Relaxed point defects in Al2SiCdP4 (Pmn21)

Each is one defect in a periodic cell, named by the atoms that it adds and removes. Nearby atoms may have rearranged, and its site needn't be the most stable one. Unless it was free, the lattice is the bulk crystal's, which may come from another functional.

One Cd vacancy (Al16Cd7P32Si8, net moment 2 μB), relaxed in r2SCAN:
63
Lattice="7.8565 6.6546 -6.3977 15.713 0 -12.7954 -15.713 -13.3093 0" pbc="T T T"
P 10.056 -4.42 -16.839
P 17.831 2.211 -16.842
P 11.761 -0.979 -16.624
P 19.633 5.646 -16.621
Al 9.814 -2.21 -15.962
Cd 15.712 1.042 -15.994
Al 17.687 4.417 -15.994
P 3.93 -5.334 -13.713
P 11.778 1.317 -13.749
P 1.806 -8.904 -13.61
P 7.854 -5.688 -13.642
P 9.662 -2.251 -13.596
P 15.711 0.957 -13.442
Al 1.933 -11.133 -12.82
Cd 3.936 -7.729 -12.788
Al 5.98 -4.504 -12.834
Al 9.729 -4.504 -12.834
Si 7.855 -1.198 -12.797
Cd 11.782 -1.067 -12.783
Al 13.776 2.177 -12.822
Si 15.711 5.456 -12.803
P -0.002 -7.981 -10.54
P 7.855 -1.32 -10.534
P -2.208 -11.071 -10.443
P 2.098 -4.38 -10.411
P 5.735 -4.444 -10.444
P 10.015 2.259 -10.423
P 3.935 -1.008 -10.223
P 11.805 5.677 -10.227
Si -3.947 -12.177 -9.557
Al -1.961 -8.863 -9.564
Cd -0.002 -5.592 -9.578
Si 3.909 -5.45 -9.613
Al 5.88 -2.238 -9.597
Al 1.917 -2.136 -9.602
Cd 7.854 1.065 -9.591
Al 9.837 4.476 -9.585
P -3.925 -5.337 -7.351
P 3.923 1.321 -7.316
P -6.059 -8.887 -7.211
P -1.809 -8.906 -7.198
P 1.79 -2.226 -7.223
P 6.047 -2.249 -7.212
P -0.002 -5.68 -7.014
P 7.855 0.975 -7.03
Al -5.912 -11.099 -6.388
Cd -3.93 -7.721 -6.385
Al -1.951 -4.437 -6.409
Al 1.947 -4.437 -6.409
Si -0.002 -1.121 -6.436
Cd 3.917 -1.074 -6.39
Al 5.908 2.21 -6.388
Si -7.858 -7.852 -6.349
P -0.002 -1.336 -4.166
P -7.857 -7.744 -4.113
P -9.958 -11.034 -4.013
P -2.162 -4.396 -4.025
Al -9.775 -8.79 -3.204
Si -3.913 -5.522 -3.16
Al -1.984 -2.178 -3.187
Si 3.944 1.205 -3.215
P -9.65 -8.881 -0.826
P -1.801 -2.233 -0.813
